Relaxed crystal structures

La4CuO7 (C2/m), relaxed in r2SCAN+rVV10:
{"group": "C2/m", "cell": {"a": 13.342, "b": 4.037, "c": 9.162, "beta": 133.17}, "sites": [["La", "4i", 0.2553, 0, 0.8492], ["La", "4i", 0.4178, 0, 0.6193], ["Cu", "2a", 0, 0, 0], ["O", "2b", 0, 0.5, 0], ["O", "4i", 0.0816, 0, 0.8928], ["O", "4i", 0.2049, 0, 0.5562], ["O", "4i", 0.3666, 0, 0.2979]]}

Nb4O5 (P42/nmc), relaxed in r2SCAN+rVV10:
{"group": "P4_2/nmc", "origin": 2, "cell": {"a": 6.642, "c": 4.808}, "sites": [["Nb", "8g", 0.25, 0.046, 0.046], ["O", "2a", 0.75, 0.25, 0.75], ["O", "8f", 0.537, 0.463, 0.25]]}

Nb4O5 (Cmmm), relaxed in r2SCAN+rVV10:
{"group": "Cmmm", "cell": {"a": 4.212, "b": 12.737, "c": 4.104}, "sites": [["Nb", "2b", 0.5, 0, 0], ["Nb", "2d", 0, 0, 0.5], ["Nb", "4i", 0, 0.1598, 0], ["O", "2c", 0.5, 0, 0.5], ["O", "4i", 0, 0.334, 0], ["O", "4j", 0, 0.1624, 0.5]]}
